Relaxed structures: Fm-3m Al(111) on R3c Ag3AsSe3(11-20)

17 cells of Al(111) on 2 of Ag3AsSe3(11-20), with [2-31] along [1-10-1]; the film is strained by +1.6% and −4.0% in the plane and +1.2% along its normal. The learned potential PET-MAD placed the film on the substrate, for up to three pairs of terminations. DFT then relaxed up to 6 Å on each side of the interface, with the rest of the substrate held and the rest of the film rigid, and the same atoms of each slab alone.

The interface (Ag48Al102As16Se48), relaxed in r2SCAN+rVV10:
214
Lattice="7.1638 0 0 -0.1674 15.8674 0 0 0 50.4" pbc="T T F"
Se 2.589 0.184 7.606
Se 6.087 8.117 7.606
Se 4.014 4.01 8.179
Se 0.349 11.944 8.179
Ag 4.041 6.663 8.296
Ag 0.375 14.596 8.296
Ag 0.713 1.502 8.61
Ag 4.211 9.436 8.61
Se 1.609 6.748 9.534
Se 5.107 14.681 9.534
As 3.807 0.775 9.605
As 0.142 8.708 9.605
Ag 1.893 3.821 9.672
Ag 5.391 11.754 9.672
As 5.469 4.712 9.925
As 1.803 12.645 9.925
Se 6.845 2.76 10.499
Se 3.179 10.694 10.499
Ag 3.541 7.654 11.04
Ag -0.125 15.587 11.04
Se 2.557 0.07 11.622
Se 6.056 8.004 11.622
Se 3.93 4.34 11.77
Se 0.265 12.274 11.77
Ag 1.257 5.85 11.961
Ag 4.755 13.783 11.961
Ag 1.863 2.37 12.567
Ag 5.361 10.304 12.567
Ag 5.138 2.389 13.082
Ag 1.472 10.323 13.082
Ag 5.187 5.526 13.603
Ag 1.522 13.46 13.603
Se 6.269 0.176 13.673
Se 2.604 8.11 13.673
Se 0.558 4.274 13.86
Se 4.056 12.207 13.86
Ag 0.161 7.743 14.4
Ag 3.659 15.676 14.4
Se 3.593 2.936 15.4
Se -0.073 10.869 15.4
As 0.408 0.924 15.588
As 2.157 4.891 15.588
As 3.906 8.858 15.588
As 5.655 12.825 15.588
Se 5.342 6.902 15.774
Se 1.676 14.836 15.774
Ag 5.575 3.776 16.775
Ag 1.91 11.71 16.775
Se 5.973 0.307 17.315
Se 2.307 8.24 17.315
Se 0.855 4.143 17.502
Se 4.353 12.076 17.502
Ag 3.438 1.56 17.572
Ag 6.936 9.493 17.572
Ag 6.887 6.356 18.093
Ag 3.222 14.29 18.093
Ag 3.305 6.356 18.759
Ag 6.804 14.29 18.759
Ag 7.02 1.56 19.28
Se 4.437 4.143 19.35
Ag 3.355 9.493 19.28
Se 0.771 12.076 19.35
Se 2.391 0.307 19.537
Se 5.889 8.24 19.537
Ag 1.994 3.776 20.077
Ag 5.492 11.71 20.077
Se 1.76 6.902 21.077
Se 5.258 14.836 21.077
As 3.99 0.924 21.264
As 5.739 4.891 21.264
As 0.324 8.858 21.264
As 2.073 12.825 21.264
Se 0.011 2.936 21.451
Se 3.509 10.869 21.451
Ag 3.743 7.743 22.452
Ag 0.077 15.676 22.452
Se 4.14 4.274 22.992
Se 0.474 12.207 22.992
Se 2.688 0.176 23.179
Ag 1.605 5.526 23.248
Se 6.186 8.11 23.179
Ag 5.104 13.46 23.248
Ag 1.556 2.389 23.769
Ag 5.054 10.323 23.769
Ag 5.6 2.524 24.203
Ag 1.215 10.278 24.515
Ag 5.653 5.663 24.586
Se 2.578 8.171 24.98
Ag 1.491 13.4 24.992
Se 6.12 0.213 25.134
Se 4.03 12.229 25.17
Se 0.696 4.242 25.286
Ag 3.577 1.153 25.614
Ag 0.268 7.838 26.066
Se 1.842 15.185 26.77
Se 5.244 6.828 26.913
As 3.956 8.893 26.87
Se 0.063 11.184 26.876
As 5.599 12.98 26.851
As 0.211 0.896 27.089
As 2.224 5.012 27.054
Se 3.796 3.234 27.304
Se 2.272 8.425 28.582
Se 4.077 12.109 28.62
Se 0.553 4.432 28.912
Ag 2.517 1.678 29.034
Ag 6.884 7.308 28.985
Se 5.817 15.726 28.979
Ag 4.816 5.115 29.09
Ag 6.228 10.073 29.1
Ag 1.337 11.973 29.077
Ag 2.672 14.662 29.143
Al 2.836 7.792 31.001
Al 6.268 1.273 31.081
Al 1.218 3.084 31.091
Al 0.768 5.906 31.124
Al 4.485 12.473 31.089
Al 6.549 14.311 31.119
Al 1.661 0.33 31.151
Al 3.285 5.007 31.235
Al 5.346 6.859 31.178
Al 0.285 8.721 31.195
Al 2.38 10.592 31.242
Al 6.997 11.56 31.232
Al 3.762 2.225 31.294
Al 5.831 3.986 31.279
Al 4.87 9.625 31.262
Al 1.904 13.409 31.298
Al 4.027 15.259 31.334
Al 0.038 0.002 33.427
Al 4.708 0.96 33.55
Al 2.152 1.866 33.492
Al 6.79 2.802 33.531
Al 4.244 3.763 33.546
Al 1.681 4.658 33.475
Al 6.335 5.626 33.476
Al 3.796 6.539 33.5
Al 1.263 7.479 33.471
Al 5.892 8.418 33.484
Al 3.318 9.316 33.526
Al 0.793 10.302 33.508
Al 5.408 11.205 33.502
Al 2.894 12.145 33.504
Al 0.347 13.092 33.527
Al 4.979 13.997 33.532
Al 2.427 14.962 33.54
Al 3.112 0.638 35.821
Al 0.573 1.571 35.821
Al 5.199 2.505 35.821
Al 2.661 3.438 35.821
Al 0.122 4.372 35.821
Al 4.748 5.305 35.821
Al 2.21 6.238 35.821
Al 6.835 7.172 35.821
Al 4.297 8.105 35.821
Al 1.759 9.038 35.821
Al 6.384 9.972 35.821
Al 3.846 10.905 35.821
Al 1.308 11.839 35.821
Al 5.933 12.772 35.821
Al 3.395 13.705 35.821
Al 0.857 14.639 35.821
Al 5.482 15.572 35.821
Al 1.57 0.327 38.146
Al 6.195 1.26 38.146
Al 3.657 2.194 38.146
Al 1.119 3.127 38.146
Al 5.744 4.061 38.146
Al 3.206 4.994 38.146
Al 0.668 5.927 38.146
Al 5.293 6.861 38.146
Al 2.755 7.794 38.146
Al 0.217 8.727 38.146
Al 4.843 9.661 38.146
Al 2.304 10.594 38.146
Al 6.93 11.527 38.146
Al 4.391 12.461 38.146
Al 1.853 13.394 38.146
Al 6.479 14.328 38.146
Al 3.941 15.261 38.146
Al 4.625 0.92 40.462
Al 2.087 1.853 40.462
Al 6.713 2.786 40.462
Al 4.174 3.72 40.462
Al 1.636 4.653 40.462
Al 6.262 5.587 40.462
Al 3.724 6.52 40.462
Al 1.185 7.453 40.462
Al 5.811 8.387 40.462
Al 3.272 9.32 40.462
Al 0.734 10.254 40.462
Al 5.36 11.187 40.462
Al 2.822 12.12 40.462
Al 0.283 13.054 40.462
Al 4.909 13.987 40.462
Al 2.371 14.92 40.462
Al -0.168 15.854 40.462
Al 3.069 0.593 42.799
Al 0.531 1.526 42.799
Al 5.156 2.46 42.799
Al 2.618 3.393 42.799
Al 0.08 4.326 42.799
Al 4.705 5.26 42.799
Al 2.167 6.193 42.799
Al 6.793 7.127 42.799
Al 4.254 8.06 42.799
Al 1.716 8.993 42.799
Al 6.341 9.927 42.799
Al 3.803 10.86 42.799
Al 1.265 11.793 42.799
Al 5.891 12.727 42.799
Al 3.352 13.66 42.799
Al 0.814 14.593 42.799
Al 5.44 15.527 42.799

The strained slab of Fm-3m Al(111) alone (Al102), relaxed in r2SCAN+rVV10:
102
Lattice="7.1638 0 0 -0.1674 15.8674 0 0 0 25.6" pbc="T T F"
Al 1.668 0.322 7.031
Al 6.294 1.255 7.031
Al 3.755 2.188 7.031
Al 1.217 3.122 7.031
Al 5.843 4.055 7.031
Al 3.304 4.989 7.031
Al 0.766 5.922 7.031
Al 5.392 6.855 7.031
Al 2.853 7.789 7.031
Al 0.315 8.722 7.031
Al 4.941 9.655 7.031
Al 2.403 10.589 7.031
Al 7.028 11.522 7.031
Al 4.49 12.456 7.031
Al 1.952 13.389 7.031
Al 6.577 14.322 7.031
Al 4.039 15.256 7.031
Al 0.093 0.001 9.335
Al 4.718 0.934 9.335
Al 2.18 1.867 9.335
Al 6.806 2.801 9.335
Al 4.268 3.734 9.335
Al 1.729 4.667 9.335
Al 6.355 5.601 9.335
Al 3.817 6.534 9.335
Al 1.278 7.467 9.335
Al 5.904 8.401 9.335
Al 3.366 9.334 9.335
Al 0.828 10.268 9.335
Al 5.453 11.201 9.335
Al 2.915 12.134 9.335
Al 0.377 13.068 9.335
Al 5.002 14.001 9.335
Al 2.464 14.934 9.335
Al 3.158 0.613 11.637
Al 0.62 1.546 11.637
Al 5.245 2.48 11.637
Al 2.707 3.413 11.637
Al 0.169 4.346 11.637
Al 4.795 5.28 11.637
Al 2.256 6.213 11.637
Al 6.882 7.146 11.637
Al 4.344 8.08 11.637
Al 1.805 9.013 11.637
Al 6.431 9.947 11.637
Al 3.893 10.88 11.637
Al 1.354 11.813 11.637
Al 5.98 12.747 11.637
Al 3.442 13.68 11.637
Al 0.903 14.613 11.637
Al 5.529 15.547 11.637
Al 1.616 0.302 13.962
Al 6.242 1.235 13.962
Al 3.704 2.168 13.962
Al 1.165 3.102 13.962
Al 5.791 4.035 13.962
Al 3.253 4.969 13.962
Al 0.715 5.902 13.962
Al 5.34 6.835 13.962
Al 2.802 7.769 13.962
Al 0.263 8.702 13.962
Al 4.889 9.636 13.962
Al 2.351 10.569 13.962
Al 6.976 11.502 13.962
Al 4.438 12.436 13.962
Al 1.9 13.369 13.962
Al 6.525 14.302 13.962
Al 3.987 15.236 13.962
Al 4.672 0.894 16.278
Al 2.134 1.828 16.278
Al 6.759 2.761 16.278
Al 4.221 3.695 16.278
Al 1.683 4.628 16.278
Al 6.308 5.561 16.278
Al 3.77 6.495 16.278
Al 1.232 7.428 16.278
Al 5.857 8.361 16.278
Al 3.319 9.295 16.278
Al 0.781 10.228 16.278
Al 5.406 11.162 16.278
Al 2.868 12.095 16.278
Al 0.33 13.028 16.278
Al 4.956 13.962 16.278
Al 2.417 14.895 16.278
Al -0.121 15.828 16.278
Al 3.115 0.568 18.616
Al 0.577 1.501 18.616
Al 5.203 2.434 18.616
Al 2.665 3.368 18.616
Al 0.126 4.301 18.616
Al 4.752 5.234 18.616
Al 2.213 6.168 18.616
Al 6.839 7.101 18.616
Al 4.301 8.034 18.616
Al 1.763 8.968 18.616
Al 6.388 9.901 18.616
Al 3.85 10.835 18.616
Al 1.312 11.768 18.616
Al 5.937 12.701 18.616
Al 3.399 13.635 18.616
Al 0.861 14.568 18.616
Al 5.486 15.501 18.616
